Relaxed crystal structures

SrMnSeO6 (P312), relaxed in r2SCAN+U:
{"group": "P312", "cell": {"a": 4.91, "c": 5.411}, "sites": [["Sr", "1a", 0, 0, 0], ["Mn", "1d", "1/3", "2/3", 0.5], ["Se", "1f", "2/3", "1/3", 0.5], ["O", "6l", 0.3873, 0.0145, 0.6902]]}

Mn2Ti3O8 (C2/m), relaxed in r2SCAN+U:
{"group": "C2/m", "cell": {"a": 10.562, "b": 5.985, "c": 5.001, "beta": 111.04}, "sites": [["Mn", "4i", 0.2795, 0, 0.845], ["Ti", "2a", 0, 0, 0], ["Ti", "4h", 0, 0.2661, 0.5], ["O", "4i", 0.1042, 0, 0.413], ["O", "4i", 0.3953, 0, 0.5705], ["O", "8j", 0.1116, 0.2245, 0.9016]]}
